Relaxed structures from a DFT study of P on Ga's site in GaAlAs2 (P-4m2)

They can include metastable forms and reference structures, such as a clean host or a free molecule. Learned potentials proposed many of the starting structures, and made any amorphous part.

A periodic cell (Al12As24Ga11P, charge -2, net moment 2 μB), relaxed in DD-RSH-CAM:
48
Lattice="-4.0142 -8.0284 -5.6691 4.0142 -8.0284 5.6691 -8.0284 4.0142 5.6691" pbc="T T T"
Al -6.008 -6.053 -2.872
As -2.023 -12.055 -1.468
As -2.027 -8.003 -1.454
As -2.011 -3.964 -1.456
As -6.056 -8.015 -1.384
As -6.057 -4.02 -1.446
Ga -8.135 -3.988 -0.11
Ga -4.027 -8.021 0.005
Ga -0.015 -8.01 -0.004
Ga -4.031 -3.993 -0.035
Ga -8.051 -8.032 0.051
P -0.803 0.04 1.055
As -4.02 -10.032 1.417
As 0.005 -10.023 1.379
As -8.037 -5.973 1.404
As -4.002 -5.994 1.408
As 0.011 -6.007 1.392
As 0.034 -2.125 1.436
As -8.021 -2.006 1.394
As -4.004 -1.995 1.392
As 0.04 -13.858 1.468
Al -2 -10.043 2.812
Al 2.001 -6.083 2.848
Al -10.022 -6.014 2.831
Al -6.021 -6.001 2.802
Al -1.993 -5.99 2.824
Al -10.003 -1.96 2.83
Al -6.005 -1.991 2.798
Al -1.982 -1.932 2.791
Al -6.005 -10.146 2.886
As -6.003 -8.029 4.174
As -2.012 -8.019 4.208
As -6.028 -3.997 4.221
As -2.034 -3.973 4.219
As -5.989 0.027 4.187
As 2.097 -8.031 4.288
As -6.251 -12.034 4.377
Ga -8.026 -7.97 5.581
Ga 0.039 -8.014 5.604
Ga -8.013 -0.025 5.591
Ga -4.019 -8.008 5.653
Ga -4.018 -4.017 5.677
Ga -0.012 -4.01 5.653
As -3.998 -6.021 7.106
As -0.009 -6.019 7.073
As -4.01 -2.02 7.124
Al -6.027 -5.949 8.49
Al -1.979 -5.892 8.548

A periodic cell (Al12As24Ga11P, charge -1, atomic moments summing to 0.5 μB), relaxed in r2SCAN:
48
Lattice="-4.0142 -8.0284 -5.6691 4.0142 -8.0284 5.6691 -8.0284 4.0142 5.6691" pbc="T T T"
Al -5.916 -5.953 -2.871
Al -2.116 -5.965 -2.868
As -1.983 -11.998 -1.397
As -6.004 -7.967 -1.429
As -1.995 -7.975 -1.439
As -6.015 -3.978 -1.401
As -1.99 -4.013 -1.395
Ga -4 -12.031 0.024
Ga -0.001 -8.061 0.022
Ga -8.005 -7.994 0.002
Ga -3.99 -8.015 -0.006
Ga 0.002 -4.086 0.034
Ga -3.998 -3.985 0.008
Ga -0.007 -12.112 0.117
Ga -7.982 -3.946 0.06
As -0.003 -14.196 1.325
As -3.99 -10.005 1.435
As 0.03 -10.047 1.437
As -8.007 -5.99 1.438
As -4.003 -6.002 1.428
As -0.011 -2.098 1.448
As -4.018 -1.982 1.444
As 0.02 -6.076 1.455
As -8.047 -1.944 1.474
Al -10.02 -5.982 2.849
Al -5.999 -9.965 2.854
Al -1.974 -10.004 2.852
Al -6.001 -5.996 2.864
Al -1.998 -5.997 2.85
Al -6.024 -1.968 2.863
Al -2.017 -1.963 2.861
As -5.898 -11.977 4.214
As 1.924 -7.989 4.235
As -6.038 -7.989 4.287
As -2 -7.999 4.266
As -6.016 -3.982 4.264
As -1.999 -3.983 4.262
As -6.013 0.028 4.274
P -8.013 3.132 5.035
Ga -4.009 -7.994 5.68
Ga -0.013 -7.979 5.731
Ga -4.006 -3.991 5.69
As -3.998 -5.99 7.103
As 0.019 -5.993 7.142
As -3.993 -1.973 7.106
Al -2.01 -5.976 8.547
Al -5.995 -1.956 8.534
Al -5.983 -5.998 8.554
